Relaxed structures: Cmc21 Si2N2O(100) on R-3 ZnSnF6(01-12)

1 cell of Si2N2O(100) on 1 of ZnSnF6(01-12), with [001] along [2-1-10]; the film is strained by +3.1% and −0.1% in the plane and −0.5% along its normal. The learned potential PET-MAD placed the film on the substrate, for up to three pairs of terminations. DFT then relaxed up to 6 Å on each side of the interface, with the rest of the substrate held and the rest of the film rigid, and the same atoms of each slab alone.

The interface (30 F, 20 N, 10 O, 20 Si, 5 Sn and 5 Zn atoms), relaxed in r2SCAN+rVV10:
90
Lattice="5 0 0 0 5.4848 0 0 0 53.76" pbc="T T F"
F 3.209 4.758 6.503
F 0.847 0.159 7.811
F 1.49 2.898 7.755
Sn 2.477 4.571 8.246
Zn 0.012 1.805 8.447
F 3.369 0.788 8.841
F 4.037 3.456 8.828
F 1.826 4.374 10.12
F 0.788 1.616 10.262
F 3.407 2.421 11.501
F 4.126 5.192 11.496
Sn 0 1.39 12.052
Zn 2.5 4.132 12.052
F 1.609 0.372 12.593
F 0.87 3.082 12.599
F 4.261 1.165 13.874
F 3.239 3.894 13.911
F 1.63 1.977 15.186
F 0.891 4.687 15.192
Zn 0 0.927 15.733
Sn 2.5 3.669 15.733
F 4.109 2.651 16.275
F 3.37 5.361 16.28
F 0.739 0.689 17.593
F 1.761 3.444 17.556
F 3.391 1.481 18.874
F 4.13 4.256 18.868
Sn 4.993 0.462 19.427
Zn 2.486 3.208 19.369
F 1.609 4.932 19.942
F 0.874 2.149 19.954
F 3.219 2.946 21.194
F 4.334 0.268 21.279
F 0.761 3.743 22.551
F 1.525 1.151 22.747
Sn 2.441 2.846 22.984
Zn 4.907 0.033 23.276
F 3.083 4.615 23.424
F 4.021 1.884 23.609
F 2.158 2.784 25.117
O 0.178 5.065 25.062
Si 4.774 4.833 26.56
Si 2.194 3.207 26.739
N 3.04 4.679 26.95
N 0.532 3.338 27.092
N 3.039 1.926 27.494
N 0.528 0.579 27.554
Si 2.225 0.429 27.879
Si 4.731 2.061 27.913
O 2.458 0.116 29.461
O 4.906 2.375 29.491
Si 2.223 0.41 31.052
Si 4.721 2.031 31.054
N 0.527 0.539 31.427
N 3.024 1.901 31.429
N 0.523 3.282 31.943
N 3.024 4.643 31.936
Si 2.22 3.153 32.31
Si 4.718 4.773 32.31
O 2.44 2.847 33.889
O 4.937 5.079 33.889
Si 2.223 3.152 35.468
Si 4.721 4.773 35.471
N 0.527 3.281 35.844
N 3.024 4.643 35.845
N 0.523 0.54 36.359
N 3.024 1.901 36.352
Si 2.22 0.411 36.727
Si 4.718 2.03 36.727
O 2.44 0.104 38.306
O 4.937 2.337 38.305
Si 2.223 0.41 39.885
Si 4.721 2.031 39.887
N 0.527 0.539 40.26
N 3.024 1.901 40.261
N 0.523 3.282 40.776
N 3.024 4.643 40.769
Si 2.22 3.153 41.143
Si 4.718 4.773 41.143
O 2.402 2.857 42.725
O 4.949 5.053 42.726
Si 2.273 3.207 44.305
Si 4.725 4.793 44.315
N 0.572 3.317 44.723
N 3.049 4.68 44.657
N 3.074 1.916 45.123
N 0.58 0.548 45.158
Si 4.726 1.959 45.177
Si 2.298 0.386 45.76
O 2.475 0.206 47.259

The strained slab of Cmc21 Si2N2O(100) alone (20 N, 10 O and 20 Si atoms), relaxed in r2SCAN+rVV10:
50
Lattice="5 0 0 0 5.4848 0 0 0 35.84" pbc="T T F"
O 4.973 5.053 6.787
Si 4.78 4.805 8.268
Si 2.205 3.219 8.826
N 0.551 3.265 8.883
N 3.064 4.626 8.874
N 3.059 1.862 9.286
N 0.532 0.498 9.396
Si 2.212 0.389 9.705
Si 4.757 1.98 9.716
O 2.46 0.137 11.295
O 4.885 2.358 11.295
Si 2.209 0.422 12.873
Si 4.707 2.043 12.875
N 0.512 0.551 13.248
N 3.009 1.913 13.249
N 0.508 3.294 13.763
N 3.009 4.655 13.756
Si 2.205 3.165 14.131
Si 4.704 4.785 14.131
O 2.425 2.859 15.71
O 4.923 5.091 15.709
Si 2.209 3.164 17.289
Si 4.707 4.785 17.291
N 0.512 3.293 17.664
N 3.009 4.655 17.666
N 0.508 0.552 18.18
N 3.009 1.912 18.173
Si 2.205 0.423 18.547
Si 4.704 2.042 18.547
O 2.425 0.116 20.126
O 4.923 2.349 20.126
Si 2.209 0.422 21.705
Si 4.707 2.043 21.708
N 0.512 0.551 22.081
N 3.009 1.913 22.082
N 0.508 3.294 22.596
N 3.009 4.655 22.589
Si 2.205 3.165 22.963
Si 4.704 4.785 22.963
O 2.388 2.869 24.546
O 4.935 5.064 24.547
Si 2.259 3.219 26.126
Si 4.71 4.805 26.136
N 0.557 3.329 26.544
N 3.034 4.692 26.478
N 3.059 1.927 26.944
N 0.566 0.559 26.978
Si 4.712 1.971 26.997
Si 2.284 0.398 27.581
O 2.461 0.218 29.079
